Relaxed surfaces of KSc5Hf2Se12 (C2/m)

Miller indices refer to the conventional cell with roughly a = 6.6 Å, b = 11.4 Å, c = 14.3 Å, beta = 98.8°. A slab's termination, or an adsorbate's site, needn't be the most stable one. Unless it was free, the lattice is the bulk crystal's, which may come from another functional.

A (001) slab (4 Hf, 2 K, 10 Sc and 24 Se atoms), relaxed in r2SCAN+rVV10:
40
Lattice="6.6289 0 0 0.0628 11.4451 0 0 0 29.6747" pbc="T T F"
K 4.424 3.809 8.016
Se 2.271 7.601 10.149
Se 2.198 0.01 10.186
Se 5.555 1.872 10.175
Se 2.204 3.833 10.21
Se 5.541 5.737 10.206
Se 5.598 9.557 10.182
Hf 3.324 5.763 11.643
Sc 3.378 9.536 11.641
Hf 0.083 11.413 11.624
Sc 3.325 1.886 11.69
Sc 6.622 3.8 11.707
Sc 0.069 7.657 11.657
Se 4.474 0.009 13.264
Se 1.076 1.876 13.269
Se 4.426 3.812 13.262
Se 1.172 5.746 13.269
Se 4.428 7.602 13.265
Se 1.172 9.54 13.257
Sc 5.53 1.915 14.837
Sc 2.247 7.637 14.837
Se 0.006 0.018 16.413
Se 3.356 1.954 16.406
Se 6.587 3.821 16.411
Se 3.322 5.735 16.417
Se 0.067 7.673 16.409
Se 3.323 9.529 16.406
Sc 4.439 0.03 17.968
Sc 1.107 1.944 17.984
Sc 1.117 5.739 18.034
Sc 4.426 7.618 18.018
Hf 1.171 9.512 18.032
Hf 4.412 3.862 18.051
Se 5.506 1.958 19.5
Se 2.234 3.82 19.488
Se 5.526 5.718 19.493
Se 2.223 7.674 19.526
Se 5.582 9.538 19.469
Se 2.29 11.442 19.465
K 0.008 0.021 21.658

A (15-3) slab (12 Hf, 6 K, 30 Sc and 72 Se atoms), relaxed in r2SCAN+rVV10:
120
Lattice="15.2799 0 0 -0.986 17.4393 0 0 0 27.4444" pbc="T T F"
Se 10.935 3.502 7.47
Se 13.753 7.626 8.034
Se 1.556 12.139 8.146
Se 4.412 16.346 8.096
Sc 12.322 5.464 8.266
Se 2.086 8.377 8.535
Sc 3.228 14.128 8.451
Se 9.907 17.3 8.476
K 7.645 14.912 8.627
Se 10.658 13.508 8.798
Hf 12.333 1.862 8.916
Se 14.298 3.991 8.923
Se 5.152 12.535 8.902
Se 2.648 4.765 8.968
Sc 0.493 6.274 9.072
Hf 3.406 10.519 9.163
Se 14.43 0.391 9.351
Sc 11.747 15.726 9.444
Se 5.541 9.066 9.499
Sc 4.002 6.909 9.636
Se 11.027 9.744 9.65
Se 2.929 1.011 10.12
Se 6.063 5.311 10.142
Sc 12.254 12.004 10.087
Se 14.015 14.133 10.082
Sc 4.385 3.211 10.236
K 8.998 3.786 10.282
Hf 12.888 8.305 10.525
Se 11.424 6.061 10.596
Hf 4.086 16.937 10.574
Se 6.556 1.628 10.656
Se 14.504 10.436 10.667
Sc 0.75 12.577 10.7
Se 2.491 14.667 10.848
Se 11.807 2.35 11.36
Sc 13.448 4.504 11.472
Se -0.225 6.706 11.478
Sc 4.67 13.165 11.539
Se 6.099 15.367 11.497
Se 2.907 10.968 11.584
Sc 13.902 0.748 11.984
Se 11.329 16.013 12.005
Sc 5.195 9.381 12.146
Se 0.268 2.919 12.152
Se 3.511 7.226 12.175
Se 6.676 11.591 12.198
K 9.547 9.997 12.501
Sc 2.4 1.303 12.657
Hf 5.7 5.69 12.732
Se 11.822 12.341 12.663
Hf 13.329 14.468 12.68
Se -0.269 16.635 12.707
Se 3.975 3.531 12.774
Se 7.206 7.799 12.808
Se 12.413 8.546 13.167
Sc 6.149 1.918 13.333
Sc 13.894 10.718 13.346
Se 0.22 12.937 13.305
Se 3.511 17.228 13.289
Se 7.675 4.117 13.417
Se 12.874 4.869 14.027
Sc 14.4 7.067 14.112
Se 4.064 13.488 14.14
Sc 5.67 15.707 14.098
Se 0.772 9.197 14.156
Se 8.137 0.439 14.278
Se 13.343 1.186 14.636
Hf 14.849 3.295 14.712
Se 1.295 5.455 14.67
Se 4.553 9.79 14.738
Sc 2.87 7.683 14.787
Hf 6.235 11.957 14.764
Se 7.742 14.084 14.781
K 10.016 16.428 14.943
Se 12.887 14.834 15.246
Se 1.759 1.76 15.269
Se 5.001 6.066 15.292
Sc -0.911 17.044 15.298
Se 8.235 10.412 15.439
Sc 6.648 8.238 15.46
Se 13.464 11.058 15.947
Sc -0.387 13.26 15.906
Se 1.377 15.457 15.861
Se 5.494 2.28 15.967
Sc 7.102 4.481 15.973
Se 8.742 6.636 16.084
Se 1.793 11.758 16.597
Sc 3.533 13.848 16.744
Se 9.126 2.925 16.849
Se 13.993 7.357 16.788
Se 5.059 15.989 16.778
Hf 7.661 0.68 16.92
Hf 0.198 9.488 16.871
K 11.551 5.2 17.162
Sc 0.885 5.775 17.208
Se 14.487 3.674 17.303
Se 2.341 7.975 17.325
Se 5.549 12.292 17.362
Sc 7.31 14.421 17.358
Sc 1.267 2.076 17.808
Se 8.537 16.681 17.794
Se 14.022 17.359 17.945
Sc 7.816 10.699 18
Se 6.119 8.595 18.093
Hf 0.878 15.906 18.281
Sc 4.777 2.712 18.373
Se 2.622 4.221 18.476
Se 6.251 4.995 18.521
Hf 8.217 7.124 18.528
Se 14.411 13.89 18.542
Se 8.906 12.917 18.646
K 11.919 11.513 18.817
Se 3.183 0.609 18.91
Se 9.657 9.125 18.968
Sc 1.056 12.296 18.994
Sc 8.228 3.521 19.179
Se -0.129 10.079 19.349
Se 2.727 14.286 19.299
Se 6.796 1.36 19.41
Se 9.614 5.484 19.974

A (010) slab (4 Hf, 2 K, 10 Sc and 24 Se atoms), relaxed in r2SCAN+rVV10:
40
Lattice="6.5974 0 0 2.2077 14.1147 0 0 0 25.1362" pbc="T T F"
Se 6.706 4.436 7.609
Se 2.099 9.679 7.609
Se 4.29 1.606 7.813
Se 4.515 12.508 7.813
Sc 2.232 3.148 8.124
Sc 6.573 10.967 8.124
K 1.104 7.057 9.47
Hf 5.549 3.225 9.564
Hf 3.256 10.89 9.564
Sc 3.299 0 9.7
Se 3.406 4.749 9.731
Se 5.399 9.366 9.731
Se 1.091 1.556 9.795
Se 7.714 12.559 9.795
Se 4.448 1.625 11.548
Se 6.614 4.685 11.542
Se 2.191 9.43 11.542
Se 4.357 12.49 11.548
Sc 2.24 3.212 11.714
Sc 6.565 10.902 11.714
Sc 5.538 3.212 13.423
Sc 3.267 10.902 13.423
Se 1.149 1.625 13.588
Se 3.316 4.685 13.595
Se 5.49 9.43 13.595
Se 7.656 12.49 13.588
Se 4.389 1.556 15.341
Se 4.416 12.559 15.341
Sc 0 0 15.436
Se 6.705 4.749 15.406
Se 2.1 9.366 15.406
Hf 2.251 3.225 15.572
Hf 6.554 10.89 15.572
K 4.403 7.057 15.666
Sc 5.531 3.148 17.012
Sc 3.274 10.967 17.012
Se 0.991 1.606 17.324
Se 7.814 12.508 17.324
Se 3.407 4.436 17.527
Se 5.398 9.679 17.527

A (101) slab (8 Hf, 4 K, 20 Sc and 48 Se atoms), relaxed in r2SCAN+rVV10 with the first 40 atoms held:
80
Lattice="11.4998 0 0 0 16.6359 0 0 0 24.686" pbc="T T F"
Se 5.75 14.392 10.579
Se 1.913 14.451 10.61
Se 9.587 14.451 10.61
Sc 3.847 16.275 10.742
Sc 7.653 16.275 10.742
Se 1.87 1.57 10.827
Se 5.75 1.569 10.838
Se 9.63 1.57 10.827
Hf 0 16.242 10.771
Sc 0 3.492 10.944
K 0 11.81 10.944
Se 5.75 5.415 11.049
Se 1.87 5.414 11.06
Se 9.63 5.414 11.06
Sc 3.847 7.345 11.145
Sc 7.653 7.345 11.145
Hf 0 7.378 11.116
Se 1.913 9.169 11.277
Se 5.75 9.227 11.308
Se 9.587 9.169 11.277
Se 0 16.138 13.378
Se 3.837 16.197 13.409
Se 7.663 16.197 13.409
Sc 1.903 1.385 13.541
Sc 9.597 1.385 13.541
Hf 5.75 1.352 13.57
Se 0 3.315 13.637
Se 3.88 3.316 13.626
Se 7.62 3.316 13.626
Sc 5.75 5.238 13.742
K 5.75 13.556 13.742
Se 0 7.161 13.848
Se 3.88 7.16 13.858
Se 7.62 7.16 13.858
Sc 1.903 9.091 13.944
Hf 5.75 9.124 13.915
Sc 9.597 9.091 13.944
Se 3.837 10.915 14.076
Se 7.663 10.915 14.076
Se 0 10.973 14.107
Se 3.872 13.069 7.252
Se 7.628 13.069 7.252
Se 0 12.782 7.62
Se 3.945 3.792 7.808
Se 7.555 3.792 7.808
Sc 1.808 14.508 8.004
Sc 9.692 14.508 8.004
Hf 5.75 14.565 8.031
Se 3.906 16.602 8.015
Se 7.594 16.602 8.015
K 5.75 10.422 8.14
Se 0 16.466 8.107
Sc 5.75 1.828 8.276
Se 0 3.688 8.296
Se 3.859 7.361 8.426
Se 7.641 7.361 8.426
Sc 1.915 5.477 8.475
Hf 5.75 5.529 8.524
Sc 9.585 5.477 8.475
Se 0 7.357 8.481
Se 5.75 1.372 16.205
Hf 0 3.201 16.162
Sc 3.835 3.253 16.211
Sc 7.665 3.253 16.211
Se 1.891 1.369 16.26
Se 9.609 1.369 16.26
Se 5.75 5.042 16.39
Sc 0 6.902 16.41
K 0 14.943 16.546
Se 5.75 8.9 16.579
Se 1.844 8.764 16.671
Se 9.655 8.764 16.671
Hf 0 10.8 16.655
Sc 3.942 10.858 16.682
Sc 7.558 10.858 16.682
Se 1.805 4.938 16.878
Se 9.695 4.938 16.878
Se 5.75 12.584 17.066
Se 1.878 12.297 17.434
Se 9.621 12.297 17.434

A (11-1) slab (4 Hf, 2 K, 10 Sc and 24 Se atoms), relaxed in r2SCAN+rVV10:
40
Lattice="6.6289 0 0 -2.1845 14.6193 0 0 0 27.1705" pbc="T T F"
Se -0.089 4.862 7.481
Se 2.493 2.466 8.452
Hf 4.5 4.027 8.58
Se 2.034 13.956 9.394
Se 3.367 6.017 9.567
Sc 1.152 4.461 9.787
Se 4.526 11.225 9.961
Sc -0.02 12.593 10.191
Se 5.587 2.935 10.575
Sc 3.323 1.364 10.771
K 2.433 8.88 10.83
Se 0.058 6.45 11.322
Se -1.08 14.617 11.39
Sc 3.337 12.942 11.515
Sc 4.459 5.072 11.949
Se 2.237 3.52 12.173
Se 1.143 11.54 12.225
Se 4.411 0.408 13.053
Se 3.358 7.002 13.307
Hf 1.166 5.569 13.493
Hf 0.058 13.522 13.678
Se 4.495 12.089 13.863
Se 5.627 4.064 14.117
Se 0.082 7.551 14.945
Se 1.172 0.952 14.997
Sc 3.394 14.019 15.221
Sc 4.516 6.148 15.656
Se 2.305 4.473 15.78
Se 1.166 12.641 15.849
K -1.209 10.211 16.341
Sc 0.085 3.108 16.4
Se 4.45 1.536 16.596
Sc 1.245 6.498 16.979
Se 3.327 7.865 17.21
Sc 2.257 0.01 17.383
Se 4.487 13.074 17.604
Se 5.82 5.135 17.776
Hf 5.537 0.445 18.591
Se 0.915 2.005 18.718
Se 1.314 14.229 19.69

A (110) slab (8 Hf, 4 K, 20 Sc and 48 Se atoms), relaxed in r2SCAN+rVV10:
80
Lattice="13.2579 0 0 1.0986 14.244 0 0 0 26.9012" pbc="T T F"
Se 1.209 9.182 8.023
Se 7.78 9.161 8.051
Se 5.332 11.933 8.508
Se 11.946 11.883 8.473
Se 6.528 3.387 8.597
Se 9.135 0.911 8.738
Se 13.142 3.529 8.723
Sc 3.304 10.296 8.719
Sc 9.931 10.262 8.727
Se 2.464 0.92 8.752
Hf 4.462 2.307 9.435
Hf 11.11 2.349 9.449
K 6.988 6.4 9.544
Sc 6.636 10.24 10.101
Sc 13.278 10.15 10.053
Se 4.472 8.612 10.287
Se 11.074 8.583 10.276
Sc 4.399 13.281 10.522
Sc 11.076 13.263 10.484
Se 2.225 11.77 10.588
Se 8.872 11.768 10.579
Sc 7.784 2.225 10.722
Sc 1.127 2.31 10.721
Se 5.567 0.579 10.896
Se 12.206 0.6 10.897
Se 3.363 3.848 11.059
Se 9.927 3.852 11.071
Se 7.791 8.541 12.002
Se 1.17 8.574 11.978
Hf 10.032 9.94 12.296
Hf 3.372 9.953 12.314
Se 5.527 11.592 12.312
Se 12.165 11.581 12.286
Se 8.846 0.535 12.589
Se 2.218 0.575 12.6
Se 6.677 3.585 12.824
Sc 4.435 2.073 12.945
Se 13.264 3.581 12.856
Sc 11.052 2.064 12.958
K 2.188 5.957 13.33
K 8.948 5.979 13.571
Sc 13.342 9.872 13.943
Se 11.13 8.355 14.045
Sc 6.702 9.863 13.957
Se 4.459 8.351 14.077
Se 2.291 11.401 14.312
Se 8.918 11.361 14.301
Se 5.61 0.344 14.589
Se 12.229 0.355 14.615
Hf 1.104 1.996 14.605
Hf 7.764 1.983 14.587
Se 3.345 3.395 14.9
Se 9.967 3.362 14.923
Se 1.209 8.084 15.83
Se 7.773 8.088 15.842
Se 12.188 11.336 16.005
Se 5.569 11.357 16.006
Sc 10.009 9.626 16.18
Sc 3.353 9.711 16.179
Se 2.265 0.168 16.322
Se 8.911 0.166 16.314
Sc 1.159 12.917 16.417
Sc 7.836 12.899 16.379
Se 6.664 3.324 16.614
Se 13.32 3.353 16.625
Sc 4.5 1.696 16.8
Sc 11.116 1.786 16.848
K 4.148 5.536 17.357
Hf 6.674 9.629 17.466
Hf 13.284 9.587 17.452
Se 8.673 11.016 18.149
Sc 7.832 1.64 18.183
Sc 1.206 1.674 18.174
Se 11.252 8.407 18.178
Se 2.002 11.025 18.163
Se 4.608 8.549 18.304
Se 5.805 0.003 18.393
Se 12.448 0.053 18.428
Se 3.356 2.775 18.85
Se 9.927 2.754 18.879

A (12-2) slab (12 Hf, 6 K, 30 Sc and 72 Se atoms), relaxed in r2SCAN+rVV10 with the first 44 atoms held:
120
Lattice="17.5028 0 0 -8.2829 15.8536 0 0 0 26.8527" pbc="T T F"
Se -5.754 13.036 11.354
Hf -3.679 14.645 11.351
Hf 9.217 6.143 11.642
Se 11.291 7.752 11.639
Se 7.168 4.369 11.769
Se 2.943 0.902 11.897
Se 7.998 13.363 11.993
Sc -7.422 15.02 11.987
Se 7.591 8.094 12.236
Se 3.361 4.666 12.349
Sc 5.485 6.436 12.311
Sc 1.291 2.961 12.462
K 5.901 10.887 12.462
Se 16.724 1.255 12.574
Sc 6.317 15.339 12.613
Se 4.211 13.681 12.687
Sc 1.721 6.755 12.936
Se 3.804 8.412 12.93
Se -0.361 5.019 13.026
Se 12.917 1.552 13.155
Se 0.511 14.023 13.284
Hf 2.585 15.632 13.281
Hf -2.022 7.13 13.572
Se 0.053 8.739 13.569
Se 13.433 5.356 13.698
Se 9.208 1.889 13.827
Sc 7.126 0.153 13.917
Se -3.24 14.35 13.922
Sc 11.749 7.422 14.24
Se -3.648 9.081 14.166
Se 9.626 5.653 14.279
Sc 7.556 3.948 14.391
K -5.337 11.874 14.391
Sc 3.362 0.473 14.542
Se 5.486 2.242 14.503
Se -7.027 14.668 14.617
Sc 7.985 7.742 14.865
Se 10.068 9.399 14.86
Se 5.904 6.006 14.955
Se 1.678 2.539 15.084
Hf -0.37 0.765 15.21
Se 6.775 15.01 15.214
Hf 4.243 8.116 15.502
Se 6.318 9.726 15.498
Se -4.578 11.978 7.443
Se -1.277 5.176 7.606
Se 12.233 2.451 7.837
Se -0.609 14.975 7.909
Se 8.236 2.858 8.202
Hf 14.024 4.267 8.214
Sc -2.685 13.439 8.207
Se 12.408 6.158 8.434
Se 9.203 11.875 8.509
Se 4.613 3.249 8.673
Sc 10.382 4.275 8.67
K 11.218 9.345 8.678
Sc 6.316 1.145 8.815
Sc -6.278 13.444 8.797
Se -4.207 15.423 8.811
Se 8.828 6.395 9.045
Se 5.535 12.278 9.084
Sc 6.709 4.757 9.218
Se -7.942 15.444 9.308
Hf 7.665 13.616 9.507
Se 5.009 6.722 9.684
Se 1.729 12.505 9.783
Se 1.019 3.332 9.863
Hf 3.036 4.981 9.875
Se 5.916 15.773 9.957
Sc 3.845 13.907 10.105
Sc -0.686 5.356 10.221
Se 1.39 7.002 10.167
Sc 12.53 1.845 10.487
Sc 0.134 14.324 10.499
Se 10.479 0.255 10.607
Se 14.573 3.685 10.601
K -0.103 9.962 10.55
Se -2.083 12.71 10.625
Se -2.407 7.381 10.98
Sc 12.956 5.824 11.122
Se 10.873 4.004 11.189
Se 6.666 0.587 11.301
Se 2.181 6.322 15.552
Sc 13.393 1.084 15.731
Se 15.477 2.904 15.664
Se 2.971 15.381 15.872
Se -1.632 6.653 16.246
Se 2.647 10.052 16.228
Se 11.776 3.224 16.252
K 0.667 12.8 16.303
Sc 13.819 5.064 16.366
Sc 0.429 8.438 16.354
Sc 9.532 1.552 16.632
Sc -3.281 8.855 16.748
Se -0.827 15.76 16.686
Se 12.15 6.988 16.896
Hf 5.811 1.927 16.978
Se 7.828 3.577 16.989
Se -1.166 10.257 17.07
Se 3.838 0.186 17.169
Hf 10.402 9.146 17.346
Se 8.506 7.318 17.544
Sc 2.137 2.152 17.634
Se 0.019 0.513 17.808
Se -4.971 10.484 17.769
Sc 2.531 5.763 18.037
Se 4.771 7.339 18.041
Sc 6.842 9.318 18.055
Sc 15.968 2.633 18.183
Se 4.234 3.659 18.18
K 6.849 13.417 18.175
Se 8.863 10.886 18.344
Se 13.941 0.75 18.419
Hf 12.325 2.641 18.638
Sc 3.249 9.323 18.646
Se 0.611 4.05 18.65
Se 1.172 7.787 18.944
Se 14.117 4.457 19.016
Se 10.124 1.733 19.247
Se 5.142 10.784 19.41

A (100) slab (8 Hf, 4 K, 20 Sc and 48 Se atoms), relaxed in r2SCAN+rVV10:
80
Lattice="11.4998 0 0 0 14.2863 0 0 0 30.5031" pbc="T T F"
Se 3.859 10.231 7.533
Se 7.64 10.231 7.533
Se 0 9.874 7.713
Sc 1.857 11.219 8.803
Hf 5.75 11.223 8.842
Sc 9.642 11.219 8.803
Se 0 13.01 9.645
Se 3.9 13.123 9.666
Se 7.6 13.123 9.666
K 0 7.732 10.11
Sc 5.75 0.391 10.649
Se 3.957 2.393 10.852
Se 7.543 2.393 10.852
Se 5.75 10.099 11.147
Se 0 2.153 11.177
Se 1.938 10.122 11.227
Se 9.562 10.122 11.227
Hf 0 11.784 11.904
Sc 3.834 11.78 12.013
Sc 7.665 11.78 12.013
Sc 1.96 3.669 12.087
Sc 9.539 3.669 12.087
Hf 5.75 3.738 12.186
Se 0 5.476 12.649
Se 3.845 5.499 12.676
Se 7.655 5.499 12.676
Se 1.89 13.513 12.883
Se 9.61 13.513 12.883
Se 5.75 13.506 12.954
Sc 0 0.982 13.503
K 5.75 8.075 13.573
Se 0 10.655 14.398
Se 1.882 2.713 14.481
Se 5.75 2.702 14.483
Se 9.618 2.713 14.481
Se 3.861 10.66 14.502
Se 7.638 10.66 14.502
Hf 0 4.6 15.143
Sc 3.851 4.58 15.239
Sc 7.649 4.58 15.239
Sc 1.899 12.255 15.264
Sc 9.601 12.255 15.264
Hf 5.75 12.235 15.36
Se 1.888 6.176 16.001
Se 9.611 6.176 16.001
Se 0 14.133 16.02
Se 3.868 14.122 16.023
Se 7.632 14.122 16.023
Se 5.75 6.18 16.105
K 0 8.76 16.93
Sc 5.75 1.566 17
Se 0 3.33 17.549
Se 3.86 3.323 17.62
Se 7.64 3.323 17.62
Se 1.905 11.336 17.828
Se 9.595 11.336 17.828
Se 5.75 11.359 17.854
Hf 0 13.097 18.317
Sc 3.79 13.166 18.416
Sc 7.71 13.166 18.416
Sc 1.916 5.055 18.49
Sc 9.584 5.055 18.49
Hf 5.75 5.051 18.599
Se 5.75 0.395 19.326
Se 3.812 6.713 19.276
Se 7.688 6.713 19.276
Se 0 6.736 19.356
Se 1.793 0.156 19.651
Se 9.707 0.156 19.651
Sc 0 2.158 19.854
K 5.75 9.103 20.393
Se 1.85 3.712 20.837
Se 9.649 3.712 20.837
Se 5.75 3.825 20.858
Hf 0 5.612 21.661
Sc 3.892 5.616 21.7
Sc 7.607 5.616 21.7
Se 5.75 6.961 22.79
Se 1.891 6.604 22.97
Se 9.609 6.604 22.97
